Relaxed crystal structures

ZrInAl2 (I4/mmm), relaxed in r2SCAN:
{"group": "I4/mmm", "cell": {"a": 4.09, "c": 9.224}, "sites": [["Zr", "2a", 0, 0, 0], ["Al", "4d", 0, 0.5, 0.25], ["In", "2b", 0, 0, 0.5]]}

ZrGaAlGe (I-4m2), relaxed in r2SCAN:
{"group": "I-4m2", "cell": {"a": 3.863, "c": 9.227}, "sites": [["Zr", "2a", 0, 0, 0], ["Ge", "2b", 0, 0, 0.5], ["Al", "2c", 0, 0.5, 0.25], ["Ga", "2d", 0, 0.5, 0.75]]}

AlZrTe2 (P-3m1), relaxed in r2SCAN:
{"group": "P-3m1", "cell": {"a": 3.936, "c": 8.06}, "sites": [["Zr", "1a", 0, 0, 0], ["Al", "1b", 0, 0, 0.5], ["Te", "2d", "1/3", "2/3", 0.2317]]}

ZrGaAlGe (I-4m2), relaxed in r2SCAN:
{"group": "I-4m2", "cell": {"a": 3.967, "c": 8.711}, "sites": [["Zr", "2a", 0, 0, 0], ["Al", "2b", 0, 0, 0.5], ["Ge", "2c", 0, 0.5, 0.25], ["Ga", "2d", 0, 0.5, 0.75]]}

LiMgZrAl (F-43m), relaxed in r2SCAN:
{"group": "F-43m", "cell": {"a": 6.724}, "sites": [["Zr", "4a", 0, 0, 0], ["Al", "4c", 0.25, 0.25, 0.25], ["Li", "4b", 0.5, 0.5, 0.5], ["Mg", "4d", 0.75, 0.75, 0.75]]}

ZrGaAlSi (I-4m2), relaxed in r2SCAN:
{"group": "I-4m2", "cell": {"a": 3.816, "c": 9.105}, "sites": [["Zr", "2a", 0, 0, 0], ["Si", "2b", 0, 0, 0.5], ["Al", "2c", 0, 0.5, 0.25], ["Ga", "2d", 0, 0.5, 0.75]]}

ZrZnAlGe (I-4m2), relaxed in r2SCAN:
{"group": "I-4m2", "cell": {"a": 3.823, "c": 9.396}, "sites": [["Zr", "2a", 0, 0, 0], ["Ge", "2b", 0, 0, 0.5], ["Al", "2c", 0, 0.5, 0.25], ["Zn", "2d", 0, 0.5, 0.75]]}

ZrGaAl2 (P4/mmm), relaxed in PBEsol:
{"group": "P4/mmm", "cell": {"a": 4.054, "c": 4.077}, "sites": [["Zr", "1a", 0, 0, 0], ["Ga", "1c", 0.5, 0.5, 0], ["Al", "2e", 0, 0.5, 0.5]]}

ZrZnAlGe (Pmmm), relaxed in r2SCAN:
{"group": "Pmmm", "cell": {"a": 3.973, "b": 3.964, "c": 4.291}, "sites": [["Zr", "1a", 0, 0, 0], ["Ge", "1f", 0.5, 0.5, 0], ["Al", "1d", 0.5, 0, 0.5], ["Zn", "1g", 0, 0.5, 0.5]]}

ZrInAl2 (P4/mmm), relaxed in r2SCAN:
{"group": "P4/mmm", "cell": {"a": 4.265, "c": 4.122}, "sites": [["Zr", "1a", 0, 0, 0], ["In", "1c", 0.5, 0.5, 0], ["Al", "2e", 0, 0.5, 0.5]]}
